Relaxed point defects in Mg2In2O5 (Pbam)

Each is one defect in a periodic cell, named by the atoms that it adds and removes. Nearby atoms may have rearranged, and its site needn't be the most stable one. Unless it was free, the lattice is the bulk crystal's, which may come from another functional.

One O vacancy (In24Mg24O59, charge +2), loosely relaxed in r2SCAN:
107
Lattice="0 0 9.0402 10.08 0 0 0 13.0445 0" pbc="T T T"
O 3.802 0.875 0
Mg 9.764 4.043 -0.001
O 8.784 5.775 0
In 7.472 8.237 -0.001
Mg 5.196 10.236 -0.001
In 2.461 11.267 -0.001
Mg 9.986 12.732 -0.001
O 1.4 12.648 1.425
O 8.713 0.449 1.47
O 6.075 1.833 1.507
O 8.571 3.186 1.469
O 3.473 3.32 1.485
O 0.996 4.667 1.467
In 7.315 4.997 1.523
O 3.62 6.05 1.509
Mg 10.065 6.561 1.529
O 6.429 6.989 1.51
In 2.722 8.065 1.511
O 9.051 8.362 1.52
O 6.555 9.692 1.511
O 1.532 9.895 1.509
O 4.018 11.239 1.514
In 7.748 11.468 1.527
Mg 5.105 13.023 1.522
In 2.46 1.461 1.577
O 0.914 1.959 2.919
O 3.846 0.839 3.033
In 7.668 1.717 3.014
Mg 4.924 2.794 3.032
Mg 9.928 3.75 3.003
O 5.901 4.559 3.021
In 2.605 4.805 3.012
O 8.844 5.652 3.007
Mg 5.03 6.528 3.019
O 1.235 7.362 3.01
In 7.45 8.245 3.016
O 4.152 8.483 3.014
Mg 0.131 9.312 3.017
Mg 5.181 10.24 3.022
O 9.234 11.11 3.002
In 2.43 11.289 3.023
O 6.304 12.207 3.018
Mg 0 13.041 3.003
O 8.704 0.47 4.519
In 2.309 1.561 4.516
O 6.081 1.831 4.519
O 8.565 3.165 4.52
O 3.498 3.332 4.52
O 1.023 4.667 4.519
In 7.352 4.977 4.52
O 3.622 6.052 4.519
Mg 10.071 6.522 4.519
O 6.443 6.978 4.519
In 2.721 8.057 4.52
O 9.053 8.356 4.519
O 6.581 9.708 4.52
O 1.529 9.872 4.518
O 4.023 11.213 4.519
In 7.797 11.494 4.519
O 1.43 12.61 4.52
Mg 5.07 13.031 4.519
O 3.844 0.84 6.005
In 7.668 1.718 6.025
Mg 4.924 2.795 6.006
Mg 9.928 3.749 6.036
O 5.901 4.559 6.017
In 2.605 4.806 6.027
O 8.845 5.65 6.033
Mg 5.03 6.528 6.019
O 1.234 7.361 6.028
In 7.45 8.245 6.022
O 4.152 8.483 6.024
Mg 0.13 9.313 6.02
Mg 5.181 10.24 6.017
O 9.233 11.109 6.036
In 2.429 11.288 6.015
O 6.303 12.207 6.021
Mg 0.001 13.041 6.036
O 0.916 1.958 6.119
In 2.46 1.463 7.465
O 6.075 1.833 7.531
In 7.316 4.996 7.516
O 3.621 6.051 7.529
Mg 10.065 6.561 7.509
O 6.43 6.989 7.528
In 2.722 8.064 7.526
O 9.051 8.362 7.518
O 6.555 9.692 7.528
O 1.531 9.895 7.529
O 4.017 11.24 7.524
In 7.749 11.468 7.512
Mg 5.104 13.024 7.517
O 8.714 0.449 7.567
O 8.573 3.186 7.572
O 3.473 3.32 7.553
O 0.995 4.667 7.57
O 1.401 12.65 7.615
In 7.665 1.714 9.039
Mg 4.922 2.82 9.038
O 5.906 4.574 9.039
In 2.609 4.838 9.038
Mg 5.035 6.543 9.039
O 1.229 7.377 9.039
O 4.137 8.496 9.039
Mg 0.14 9.266 9.039
O 9.132 10.967 9.039
O 6.288 12.203 9.039

One Mg vacancy (In24Mg23O60, charge -2), loosely relaxed in r2SCAN:
107
Lattice="0 0 9.0402 10.08 0 0 0 13.0445 0" pbc="T T T"
Mg 5.041 0 1.502
In 2.32 1.532 1.503
O 6.094 1.833 1.492
O 8.578 3.18 1.494
In 7.361 4.988 1.498
O 3.626 6.052 1.494
Mg 0.001 6.523 1.521
O 6.455 6.992 1.493
In 2.721 8.055 1.499
O 1.505 9.865 1.493
O 3.988 11.212 1.492
In 7.762 11.514 1.504
O 8.594 0.44 1.603
O 3.58 3.341 1.554
O 1.026 4.765 1.56
O 9.056 8.281 1.56
O 6.503 9.704 1.554
O 1.488 12.606 1.604
Mg 0 0 2.936
O 3.836 0.87 3.024
In 7.667 1.732 3.015
O 0.883 1.983 3.007
Mg 4.912 2.773 3.011
Mg 9.952 3.748 3.007
O 5.928 4.564 3.012
In 2.642 4.786 3.008
O 8.845 5.653 3.023
Mg 5.041 6.522 2.998
O 1.236 7.393 3.023
In 7.44 8.258 3.007
O 4.154 8.481 3.012
Mg 0.13 9.297 3.007
Mg 5.17 10.271 3.011
O 9.2 11.063 3.007
In 2.415 11.312 3.016
O 6.246 12.175 3.024
Mg 5.041 0.001 4.518
O 8.684 0.452 4.519
In 2.308 1.532 4.518
O 6.076 1.842 4.518
O 8.554 3.179 4.518
O 3.513 3.344 4.518
O 1.038 4.7 4.518
In 7.358 4.981 4.519
O 3.644 6.064 4.518
Mg 0.001 6.522 4.518
O 6.438 6.98 4.517
In 2.725 8.063 4.52
O 9.044 8.345 4.518
O 6.57 9.7 4.518
O 1.528 9.865 4.517
O 4.006 11.203 4.518
In 7.774 11.513 4.517
O 1.398 12.594 4.518
O 3.836 0.869 6.012
In 7.666 1.733 6.021
O 0.883 1.983 6.029
Mg 4.913 2.773 6.025
Mg 9.951 3.748 6.029
O 5.928 4.564 6.024
In 2.641 4.787 6.029
O 8.846 5.653 6.014
Mg 5.041 6.523 6.038
O 1.235 7.392 6.012
In 7.44 8.257 6.029
O 4.155 8.481 6.024
Mg 0.131 9.297 6.029
Mg 5.17 10.271 6.025
O 9.199 11.063 6.028
In 2.415 11.312 6.021
O 6.246 12.175 6.012
Mg 0.001 0 6.1
O 8.594 0.44 7.433
O 1.488 12.605 7.433
Mg 5.041 0 7.534
In 2.32 1.531 7.533
O 6.094 1.833 7.545
O 8.578 3.18 7.542
O 3.58 3.34 7.481
O 1.025 4.764 7.475
In 7.362 4.989 7.537
O 3.627 6.052 7.542
Mg 0.001 6.523 7.515
O 6.456 6.992 7.542
In 2.72 8.054 7.536
O 9.057 8.281 7.475
O 6.503 9.705 7.481
O 1.505 9.865 7.542
O 3.988 11.212 7.545
In 7.762 11.514 7.533
O 3.826 0.849 9.038
In 7.791 1.609 9.038
O 1.29 2.518 9.038
Mg 4.966 2.77 9.038
Mg 9.913 3.834 9.038
In 2.582 4.601 9.037
O 5.928 4.575 9.038
O 8.875 5.646 9.038
Mg 5.04 6.522 9.038
O 1.207 7.4 9.038
In 7.5 8.444 9.037
O 4.153 8.47 9.038
Mg 0.168 9.212 9.038
Mg 5.116 10.275 9.038
O 8.792 10.528 9.038
In 2.291 11.437 9.039
O 6.256 12.196 9.039

One In vacancy (In23Mg24O60, charge -3), loosely relaxed in r2SCAN:
107
Lattice="0 0 9.0402 10.08 0 0 0 13.0445 0" pbc="T T T"
O 0.864 1.93 -0.001
Mg 4.723 2.938 -0.001
O 8.809 5.766 -0.001
Mg 5.038 0 1.495
O 8.667 0.46 1.498
In 2.315 1.568 1.508
O 6.072 1.8 1.52
O 8.534 3.188 1.533
In 7.372 4.998 1.502
Mg 0.039 6.523 1.5
O 6.437 6.97 1.518
In 2.733 8.016 1.5
O 9.05 8.384 1.502
O 6.581 9.689 1.506
O 1.555 9.886 1.515
O 4.037 11.208 1.495
In 7.771 11.492 1.499
O 1.407 12.591 1.502
O 3.566 3.232 1.644
O 0.888 4.698 1.645
O 3.689 6.126 1.629
In 2.618 4.779 2.855
O 3.773 0.712 3.029
In 7.666 1.741 3.004
O 0.85 1.916 3.023
Mg 4.905 2.786 3.034
Mg 9.96 3.729 3.033
O 5.954 4.535 3.016
O 8.76 5.805 3.039
Mg 5.014 6.537 3.029
O 1.196 7.438 3.019
In 7.494 8.191 3.009
O 4.146 8.54 3.027
Mg 0.165 9.316 3.009
Mg 5.201 10.244 3.012
O 9.216 11.099 3.008
In 2.46 11.339 3.011
O 6.285 12.165 3.013
Mg 0.007 13.039 3.009
O 8.663 0.459 4.519
In 2.32 1.546 4.519
O 6.064 1.8 4.519
O 8.549 3.191 4.52
O 3.518 3.303 4.518
O 1.025 4.686 4.518
In 7.345 5.003 4.519
O 3.609 6.05 4.519
Mg 0.021 6.524 4.519
O 6.407 6.995 4.518
In 2.726 8.046 4.519
O 9.064 8.394 4.518
O 6.596 9.687 4.519
O 1.548 9.892 4.518
O 4.046 11.193 4.518
In 7.777 11.484 4.52
O 1.399 12.578 4.519
Mg 5.039 13.012 4.519
O 3.772 0.711 6.01
In 7.665 1.74 6.034
O 0.85 1.916 6.015
Mg 4.905 2.785 6.004
Mg 9.962 3.73 6.005
O 5.954 4.534 6.021
O 8.76 5.805 5.998
Mg 5.016 6.537 6.008
O 1.197 7.438 6.018
In 7.494 8.191 6.028
O 4.146 8.54 6.01
Mg 0.166 9.315 6.028
Mg 5.201 10.245 6.026
O 9.217 11.098 6.029
In 2.46 11.339 6.026
O 6.285 12.165 6.025
Mg 0.008 13.038 6.029
In 2.618 4.777 6.182
O 3.566 3.232 7.395
O 0.888 4.699 7.393
O 3.689 6.127 7.407
Mg 5.038 0 7.543
O 8.668 0.461 7.539
In 2.315 1.568 7.53
O 6.072 1.801 7.516
O 8.535 3.189 7.505
In 7.372 4.999 7.535
Mg 0.04 6.524 7.537
O 6.437 6.97 7.518
In 2.733 8.018 7.537
O 9.05 8.384 7.536
O 6.582 9.689 7.532
O 1.555 9.887 7.522
O 4.037 11.208 7.542
In 7.771 11.493 7.538
O 1.408 12.59 7.536
Mg 10.078 0.017 9.039
O 3.786 0.805 9.039
In 7.655 1.821 9.038
Mg 0.172 3.836 9.039
O 5.953 4.528 9.038
Mg 4.832 6.307 9.039
O 1.181 7.483 9.038
In 7.435 8.169 9.039
O 4.152 8.49 9.039
Mg 0.148 9.303 9.039
Mg 5.186 10.229 9.039
O 9.223 11.099 9.038
In 2.431 11.317 9.039
O 6.274 12.161 9.039

One In vacancy (In23Mg24O60, charge -2, atomic moments summing to 0.9 μB), loosely relaxed in r2SCAN:
107
Lattice="0 0 9.0402 10.08 0 0 0 13.0445 0" pbc="T T T"
O 3.787 0.824 -0.001
O 0.866 1.936 0
Mg 4.742 2.927 0.001
Mg 0.138 3.828 0.001
O 5.949 4.536 0
O 8.818 5.754 -0.001
Mg 4.859 6.327 -0.001
In 7.435 8.176 -0.001
O 4.147 8.483 0.001
Mg 5.042 0.003 1.496
O 8.667 0.462 1.498
In 2.315 1.57 1.505
O 6.068 1.811 1.516
O 8.539 3.191 1.529
In 7.372 4.996 1.503
Mg 0.026 6.523 1.502
O 6.433 6.968 1.516
In 2.715 8.017 1.496
O 9.051 8.378 1.503
O 6.579 9.688 1.505
O 1.557 9.879 1.516
O 4.035 11.204 1.495
In 7.771 11.496 1.498
O 1.409 12.591 1.501
O 3.567 3.252 1.643
O 0.893 4.7 1.645
O 3.688 6.129 1.635
In 2.609 4.772 2.877
O 3.774 0.727 3.025
In 7.662 1.733 3.002
O 0.857 1.921 3.021
Mg 4.909 2.786 3.037
Mg 9.955 3.717 3.033
O 5.951 4.539 3.021
O 8.766 5.794 3.039
Mg 5.033 6.513 3.04
O 1.201 7.43 3.018
In 7.492 8.195 3.009
O 4.153 8.516 3.028
Mg 0.158 9.32 3.011
Mg 5.209 10.257 3.007
O 9.217 11.098 3.007
In 2.457 11.346 3.012
O 6.285 12.172 3.011
Mg 0.005 13.039 3.008
O 8.664 0.461 4.518
In 2.321 1.545 4.519
O 6.063 1.806 4.519
O 8.548 3.189 4.519
O 3.516 3.31 4.52
O 1.022 4.687 4.52
In 7.352 4.999 4.52
O 3.609 6.051 4.52
Mg 0.012 6.521 4.519
O 6.416 6.991 4.521
In 2.707 8.031 4.52
O 9.065 8.386 4.521
O 6.591 9.688 4.516
O 1.554 9.88 4.517
O 4.046 11.191 4.516
In 7.779 11.488 4.518
O 1.402 12.577 4.519
Mg 5.044 13.017 4.517
O 3.774 0.73 6.016
In 7.662 1.733 6.035
O 0.856 1.918 6.015
Mg 4.91 2.791 6
Mg 9.956 3.713 6.003
O 5.951 4.544 6.021
O 8.774 5.785 6.003
Mg 5.029 6.527 6.005
O 1.201 7.428 6.024
In 7.49 8.202 6.029
O 4.151 8.524 5.998
Mg 0.159 9.319 6.028
Mg 5.206 10.255 6.024
O 9.217 11.097 6.029
In 2.457 11.34 6.024
O 6.284 12.173 6.023
Mg 0.004 13.038 6.028
In 2.613 4.778 6.16
O 3.562 3.248 7.397
O 0.892 4.698 7.393
O 3.69 6.124 7.41
Mg 5.043 0.003 7.542
O 8.667 0.463 7.539
In 2.31 1.565 7.531
O 6.066 1.814 7.519
O 8.539 3.19 7.51
In 7.372 4.996 7.538
Mg 0.027 6.525 7.54
O 6.437 6.969 7.522
In 2.724 8.017 7.536
O 9.05 8.378 7.536
O 6.578 9.689 7.53
O 1.559 9.878 7.521
O 4.035 11.207 7.539
In 7.771 11.496 7.537
O 1.408 12.589 7.536
Mg 10.075 0.017 9.039
In 7.657 1.813 9.039
O 1.183 7.48 9.038
Mg 0.14 9.308 9.039
Mg 5.189 10.239 9.036
O 9.223 11.098 9.037
In 2.43 11.319 9.038
O 6.271 12.164 9.037

One interstitial O atom (In24Mg24O61, charge -2), loosely relaxed in r2SCAN:
109
Lattice="0 0 9.0402 10.08 0 0 0 13.0445 0" pbc="T T T"
O 3.771 0.758 0.003
O 9.916 1.637 0.029
In 7.834 1.674 0.01
Mg 4.939 2.79 0.003
Mg 10.033 3.561 0.005
O 5.895 4.589 0.004
In 2.615 4.773 0.004
O 8.762 5.805 0.005
Mg 5.008 6.524 0.004
O 1.203 7.42 0.004
In 7.483 8.175 0.004
O 4.139 8.476 0.005
Mg 0.145 9.311 0.005
Mg 5.174 10.22 0.006
O 9.128 11.012 0.006
In 2.458 11.373 0.005
O 6.225 12.097 0.005
Mg 9.98 12.827 0
In 2.294 1.581 1.506
O 6.083 1.803 1.492
In 7.33 4.994 1.513
O 3.607 6.076 1.499
Mg 10.061 6.545 1.519
O 6.405 6.975 1.515
In 2.7 8.074 1.512
O 9.051 8.375 1.514
O 6.542 9.633 1.517
O 1.524 9.898 1.506
O 4.006 11.175 1.516
In 7.697 11.42 1.541
O 1.382 12.608 1.498
Mg 5.04 13.025 1.508
O 8.508 3.258 1.632
O 0.983 4.789 1.606
O 8.511 0.308 1.692
O 3.658 3.351 1.669
O 3.754 0.747 3.022
In 7.655 1.749 3.018
O 0.865 1.973 3.016
Mg 4.935 2.785 3.037
Mg 9.937 3.764 3.023
O 5.915 4.576 3.042
In 2.637 4.747 3.012
O 8.778 5.813 3.037
Mg 5.013 6.516 3.017
O 1.208 7.44 3.024
In 7.474 8.198 3.025
O 4.146 8.463 3.019
Mg 0.142 9.318 3.027
Mg 5.167 10.224 3.03
O 9.185 11.04 3.033
In 2.416 11.36 3.015
O 6.194 12.104 3.043
Mg 10.034 13.038 3.008
O 8.656 0.464 4.528
In 2.306 1.524 4.522
O 6.048 1.808 4.525
O 8.549 3.208 4.528
O 3.507 3.304 4.522
O 1.011 4.705 4.523
In 7.357 5.008 4.524
O 3.606 6.052 4.525
Mg 0.001 6.551 4.525
O 6.398 6.988 4.525
In 2.707 8.074 4.525
O 9.053 8.371 4.526
O 6.57 9.666 4.527
O 1.528 9.89 4.524
O 3.982 11.162 4.526
In 7.745 11.502 4.525
O 1.362 12.589 4.525
Mg 5.012 12.99 4.524
O 3.76 0.747 6.023
In 7.662 1.747 6.038
O 0.869 1.974 6.035
Mg 4.94 2.786 6.004
Mg 9.939 3.769 6.027
O 5.92 4.576 6.008
In 2.641 4.745 6.036
O 8.783 5.804 6.013
Mg 5.014 6.516 6.031
O 1.208 7.443 6.024
In 7.471 8.203 6.025
O 4.146 8.463 6.031
Mg 0.142 9.317 6.023
Mg 5.167 10.225 6.023
O 9.185 11.04 6.019
In 2.416 11.356 6.034
O 6.198 12.106 6.01
Mg 10.038 13.038 6.04
O 8.526 0.311 7.371
O 8.518 3.256 7.429
O 3.669 3.351 7.374
O 0.988 4.796 7.44
In 2.314 1.578 7.531
In 7.333 4.992 7.538
Mg 10.061 6.546 7.53
O 6.407 6.974 7.532
In 2.7 8.073 7.538
O 9.051 8.375 7.535
O 6.542 9.634 7.536
O 1.524 9.899 7.545
O 4.006 11.175 7.533
In 7.7 11.423 7.511
O 1.385 12.611 7.55
Mg 5.044 13.023 7.542
O 6.09 1.801 7.559
O 3.61 6.076 7.55
O 1.815 2.884 9.034

One interstitial O atom (In24Mg24O61, charge -1, atomic moments summing to 0.9 μB), loosely relaxed in r2SCAN:
109
Lattice="0 0 9.0402 10.08 0 0 0 13.0445 0" pbc="T T T"
In 7.783 1.721 0.021
Mg 9.951 3.726 0.043
O 5.907 4.573 0.001
O 8.825 5.683 0.014
Mg 5 6.509 0.001
O 1.189 7.426 0.004
In 7.447 8.229 0.003
O 4.136 8.479 0.001
Mg 0.135 9.29 0.005
O 9.133 11.007 0.006
In 2.444 11.329 0.004
O 10.035 1.678 0.341
In 2.269 1.567 1.476
O 6.072 1.808 1.487
In 7.313 5.004 1.523
O 3.599 6.054 1.493
Mg 10.064 6.537 1.522
O 6.408 6.978 1.507
In 2.698 8.057 1.504
O 9.03 8.357 1.511
O 6.535 9.655 1.517
O 1.518 9.882 1.507
O 4.003 11.19 1.512
In 7.704 11.442 1.53
O 1.394 12.591 1.496
Mg 5.033 13.031 1.5
O 8.539 0.355 1.609
O 8.469 3.244 1.629
O 3.591 3.342 1.585
O 0.985 4.756 1.579
Mg 10.045 0.006 2.998
O 3.773 0.806 3.003
In 7.642 1.738 3.025
O 0.872 1.969 3.021
Mg 4.902 2.778 3.009
Mg 9.925 3.75 3.035
O 5.89 4.573 3.039
In 2.619 4.764 3.008
O 8.79 5.764 3.037
Mg 5.008 6.518 3.017
O 1.204 7.421 3.022
In 7.459 8.208 3.025
O 4.139 8.465 3.014
Mg 0.13 9.31 3.02
Mg 5.157 10.231 3.023
O 9.188 11.064 3.017
In 2.407 11.331 3.012
O 6.218 12.137 3.032
O 8.661 0.461 4.528
In 2.307 1.535 4.502
O 6.059 1.817 4.518
O 3.505 3.322 4.514
O 1.008 4.698 4.521
In 7.348 4.995 4.523
O 3.608 6.056 4.523
Mg 10.071 6.541 4.528
O 6.406 6.984 4.525
In 2.703 8.07 4.523
O 9.04 8.369 4.526
O 6.561 9.68 4.522
O 1.517 9.883 4.52
O 3.987 11.183 4.521
In 7.756 11.495 4.52
O 1.384 12.589 4.525
Mg 5.024 13.011 4.514
O 8.545 3.192 4.557
Mg 10.061 0.003 6.034
O 3.814 0.795 6.003
In 7.67 1.73 6.041
O 0.886 1.954 6.046
Mg 4.941 2.795 5.996
Mg 9.95 3.754 6.047
O 5.926 4.571 6.021
In 2.633 4.765 6.028
O 8.795 5.751 6.025
Mg 5.018 6.517 6.036
O 1.202 7.438 6.021
In 7.457 8.211 6.027
O 4.141 8.469 6.031
Mg 0.127 9.313 6.025
Mg 5.162 10.235 6.019
O 9.196 11.073 6.028
In 2.404 11.318 6.028
O 6.239 12.141 6.015
O 3.656 3.357 7.419
O 1.007 4.809 7.447
O 8.609 0.378 7.476
In 2.4 1.535 7.483
O 6.102 1.806 7.547
O 8.552 3.208 7.512
In 7.346 4.986 7.54
O 3.612 6.062 7.548
Mg 10.065 6.549 7.529
O 6.422 6.973 7.544
In 2.697 8.057 7.54
O 9.033 8.361 7.538
O 6.541 9.662 7.526
O 1.518 9.892 7.539
O 4 11.197 7.524
In 7.72 11.455 7.517
Mg 5.067 13.02 7.536
O 1.395 12.62 7.564
O 1.64 2.76 8.923
O 3.8 0.794 9.032
Mg 4.941 2.779 9.034
In 2.595 4.694 9.029
Mg 5.166 10.232 9.039
O 6.232 12.111 9.039
Mg 9.995 12.826 9.03

One interstitial Mg atom (In24Mg25O60, charge +2), loosely relaxed in r2SCAN:
109
Lattice="0 0 9.0402 10.08 0 0 0 13.0445 0" pbc="T T T"
In 7.642 1.708 0.001
O 0.873 1.928 0.002
O 5.985 4.467 0.011
O 1.366 7.181 0.003
O 9.179 11.088 0.004
O 6.255 12.169 0
O 8.647 0.459 1.506
In 2.289 1.512 1.508
O 6.016 1.826 1.504
O 8.562 3.16 1.505
O 3.525 3.343 1.503
O 1.023 4.649 1.505
Mg 4.924 4.582 1.509
In 7.564 5.03 1.507
O 3.736 6.05 1.51
Mg 0.057 6.515 1.505
O 6.438 6.923 1.506
In 2.73 8.1 1.505
O 9.109 8.323 1.505
O 6.594 9.656 1.505
O 1.504 9.835 1.505
O 4.006 11.185 1.505
In 7.747 11.506 1.506
O 1.397 12.555 1.506
Mg 5.026 12.999 1.505
O 3.774 0.803 3.017
In 7.643 1.713 3.01
O 0.872 1.929 3.01
Mg 9.943 3.666 3.031
O 5.994 4.453 2.999
O 8.887 5.681 3.033
O 1.362 7.187 3.006
In 7.515 8.267 3.013
O 4.138 8.528 3.016
Mg 0.124 9.372 3.017
Mg 5.191 10.267 3.016
O 9.18 11.086 3.006
In 2.429 11.317 3.015
O 6.254 12.166 3.01
Mg 10.065 13.025 3.013
In 2.479 4.917 3.076
Mg 5.047 6.757 3.123
Mg 4.845 2.552 3.152
O 8.66 0.447 4.515
In 2.276 1.518 4.533
O 6.06 1.772 4.542
O 8.531 3.165 4.514
O 3.488 3.335 4.503
In 7.374 4.971 4.532
O 3.662 6.061 4.514
Mg 0.005 6.508 4.54
O 6.48 6.97 4.514
In 2.723 8.075 4.54
O 9.094 8.342 4.505
O 6.587 9.671 4.513
O 1.521 9.842 4.503
O 4.006 11.181 4.527
In 7.758 11.495 4.522
O 1.396 12.556 4.52
Mg 5.03 12.984 4.544
O 0.992 4.66 4.562
O 3.786 0.84 6.025
In 7.67 1.698 6.025
O 0.837 1.929 6.025
Mg 4.899 2.762 6.027
Mg 9.929 3.701 6.025
O 5.92 4.549 6.024
In 2.635 4.757 6.025
O 8.834 5.683 6.024
Mg 5.057 6.494 6.024
O 1.248 7.349 6.025
In 7.49 8.257 6.025
O 4.19 8.444 6.025
Mg 0.146 9.312 6.026
Mg 5.182 10.228 6.026
O 9.194 11.062 6.025
In 2.417 11.312 6.025
O 6.261 12.146 6.026
Mg 10.066 13.011 6.025
O 8.66 0.446 7.535
In 2.276 1.518 7.516
O 6.058 1.773 7.511
O 8.529 3.164 7.537
O 3.487 3.334 7.546
O 0.991 4.658 7.489
In 7.373 4.971 7.516
O 3.661 6.061 7.535
Mg 0.005 6.508 7.509
O 6.481 6.97 7.534
In 2.725 8.075 7.509
O 9.094 8.342 7.547
O 6.587 9.67 7.538
O 1.523 9.842 7.549
O 4.007 11.181 7.525
In 7.758 11.494 7.528
O 1.396 12.556 7.531
Mg 5.029 12.984 7.507
Mg 4.842 2.555 8.902
Mg 5.05 6.747 8.926
O 3.772 0.801 9.034
Mg 9.941 3.663 9.019
In 2.48 4.917 8.975
O 8.886 5.68 9.017
In 7.514 8.266 9.038
O 4.14 8.522 9.035
Mg 0.124 9.376 9.033
Mg 5.192 10.264 9.035
In 2.431 11.321 9.037
Mg 10.066 13.025 9.039

One interstitial In atom (In25Mg24O60, charge +3), loosely relaxed in r2SCAN:
109
Lattice="0 0 9.0402 10.08 0 0 0 13.0445 0" pbc="T T T"
O 9.161 11.102 0.008
Mg 9.929 3.65 0.059
O 5.93 4.519 0.084
In 2.374 5.158 0.1
O 8.916 5.719 0.053
Mg 5.106 6.601 0.051
O 1.401 7.193 0.12
In 7.521 8.293 0.055
O 4.209 8.438 0.082
Mg 0.134 9.404 0.08
O 3.283 3.315 0.668
Mg 4.954 12.901 1.344
In 2.224 1.53 1.381
O 4.002 11.106 1.424
O 1.341 12.564 1.409
O 8.578 0.505 1.475
O 8.497 3.206 1.548
O 6.599 9.706 1.509
In 7.719 11.538 1.499
O 5.905 1.926 1.581
O 0.978 4.679 1.646
In 7.584 5.143 1.564
Mg 0.044 6.571 1.614
O 6.514 7.018 1.558
In 2.789 8.16 1.593
O 9.139 8.367 1.584
O 1.523 9.851 1.591
O 3.794 5.933 1.67
In 4.825 3.985 1.809
O 3.585 0.478 2.866
O 0.829 1.932 2.928
In 7.703 1.768 3.023
Mg 5.2 10.226 2.987
O 9.159 11.107 2.994
In 2.464 11.418 2.963
O 6.196 12.207 2.986
Mg 10.045 13.008 2.953
Mg 9.95 3.701 3.094
O 6.128 4.782 3.09
O 8.957 5.724 3.123
O 1.428 7.185 3.104
In 7.541 8.317 3.07
O 4.219 8.453 3.08
Mg 0.155 9.432 3.103
Mg 4.828 1.833 3.178
In 2.417 5.118 3.192
Mg 5.134 6.66 3.179
O 3.625 3.255 3.681
In 2.209 1.536 4.448
O 1.337 12.554 4.443
O 8.647 0.461 4.486
O 6.615 9.693 4.515
O 4.019 11.052 4.485
In 7.752 11.515 4.506
O 6.076 1.703 4.56
O 8.527 3.19 4.562
In 7.502 5.079 4.636
Mg 0.041 6.558 4.639
O 6.535 7.028 4.616
In 2.803 8.131 4.618
O 9.151 8.375 4.592
O 1.543 9.842 4.604
Mg 5.04 12.762 4.609
O 1.016 4.619 4.669
O 3.714 6.032 4.65
Mg 4.992 2.977 5.674
O 3.656 0.607 5.844
O 0.773 1.909 5.946
In 7.707 1.72 6.035
Mg 5.204 10.185 6.034
O 9.17 11.087 6.023
In 2.468 11.416 5.974
O 6.244 12.091 6.033
Mg 10.044 12.986 5.975
Mg 9.946 3.704 6.12
O 6.008 4.601 6.062
O 8.913 5.706 6.124
Mg 5.112 6.51 6.128
O 1.399 7.182 6.124
In 7.528 8.276 6.089
O 4.25 8.417 6.109
Mg 0.16 9.41 6.105
In 2.523 5.026 6.179
O 3.462 3.234 6.842
In 2.228 1.529 7.416
O 6.039 1.807 7.426
O 8.621 0.456 7.514
O 4.014 11.143 7.502
In 7.746 11.5 7.53
O 1.359 12.552 7.462
Mg 5.011 12.992 7.456
O 8.51 3.18 7.598
O 0.969 4.652 7.633
In 7.412 5.002 7.602
Mg 0.004 6.541 7.6
O 6.514 6.962 7.627
In 2.794 8.109 7.601
O 9.133 8.369 7.607
O 6.601 9.666 7.56
O 1.533 9.819 7.623
O 3.705 6.043 7.684
Mg 4.667 2.779 8.397
O 3.745 0.794 8.88
O 0.789 1.898 8.941
In 7.543 1.724 9.03
Mg 5.185 10.216 9.014
In 2.407 11.345 8.984
O 6.253 12.234 9.006
Mg 10.022 13.034 8.974

One interstitial In atom (In25Mg24O60, charge +1), loosely relaxed in r2SCAN:
109
Lattice="0 0 9.0402 10.08 0 0 0 13.0445 0" pbc="T T T"
In 2.601 4.815 0.016
O 4.127 8.474 0
In 2.42 11.3 0.009
O 0.842 1.976 0.161
O 8.477 0.299 1.145
O 8.549 3.278 1.229
O 3.6 3.354 1.441
In 7.711 11.361 1.43
In 2.554 1.491 1.51
O 6.021 1.813 1.479
O 0.957 4.799 1.478
In 7.309 5.01 1.489
O 3.593 6.051 1.513
Mg 10.053 6.597 1.469
O 6.403 6.98 1.491
In 2.685 8.046 1.498
O 9.023 8.376 1.481
O 6.502 9.649 1.513
O 1.524 9.901 1.493
O 4.023 11.2 1.513
Mg 5.064 12.984 1.459
O 1.341 12.634 1.619
In 9.836 1.82 2.043
O 3.841 0.804 3.047
In 7.411 1.25 3.044
O 1.449 2.679 3.017
Mg 4.946 2.833 3.029
O 5.903 4.582 3
In 2.606 4.683 3.017
O 8.777 5.79 3.003
Mg 4.99 6.515 3.007
O 1.17 7.443 3.006
In 7.461 8.19 3.002
O 4.107 8.459 3.004
Mg 0.134 9.263 2.995
Mg 5.146 10.146 3.007
O 9.058 10.919 3.001
In 2.481 11.284 3.012
O 6.344 12.304 3.005
Mg 9.908 4.172 3.188
Mg 10.031 12.537 3.268
In 7.304 4.974 4.53
O 3.604 6.055 4.503
O 6.408 6.97 4.509
In 2.684 8.048 4.511
O 9.023 8.391 4.521
O 6.502 9.645 4.491
O 1.516 9.908 4.495
O 4.025 11.18 4.502
O 8.63 0.297 4.612
In 2.354 1.553 4.575
O 6.035 1.804 4.568
O 3.579 3.346 4.598
O 8.59 3.266 4.553
O 1.011 4.85 4.615
Mg 10.057 6.632 4.57
In 7.689 11.377 4.577
O 1.425 12.61 4.561
Mg 4.995 13.004 4.57
In 7.717 1.796 5.974
O 0.862 1.973 6.043
Mg 9.942 3.796 6.033
O 5.876 4.564 6.034
In 2.649 4.8 6.036
O 8.786 5.781 6.022
Mg 5.006 6.534 6.012
O 1.2 7.455 6.031
In 7.454 8.192 6.022
O 4.126 8.469 6.01
Mg 0.124 9.323 6.031
Mg 5.154 10.206 6.026
O 9.209 11.07 6.027
In 2.414 11.305 6.034
O 6.207 12.12 6.018
O 3.76 0.789 6.056
Mg 4.899 2.786 6.052
Mg 10.059 13.04 6.07
O 8.647 0.464 7.466
O 6.024 1.828 7.497
O 8.538 3.224 7.466
O 1.013 4.73 7.527
In 7.328 5.024 7.507
O 3.604 6.063 7.535
Mg 10.064 6.58 7.511
O 6.39 6.988 7.521
In 2.707 8.08 7.527
O 9.037 8.371 7.515
O 6.558 9.667 7.51
O 1.519 9.892 7.527
O 3.98 11.172 7.524
In 7.723 11.493 7.505
Mg 5.021 12.998 7.512
In 2.276 1.531 7.561
O 3.46 3.314 7.563
O 1.381 12.596 7.578
In 7.581 1.767 8.927
Mg 9.891 3.933 8.936
Mg 10.004 12.857 8.947
O 3.786 0.757 9.011
Mg 4.906 2.839 9.013
O 5.907 4.573 9.012
O 8.79 5.784 9.003
Mg 5.005 6.532 9.032
O 1.204 7.42 9.024
In 7.455 8.204 9.013
Mg 0.133 9.288 9.008
Mg 5.162 10.212 9.009
O 9.177 10.998 8.986
O 6.202 12.101 9.002
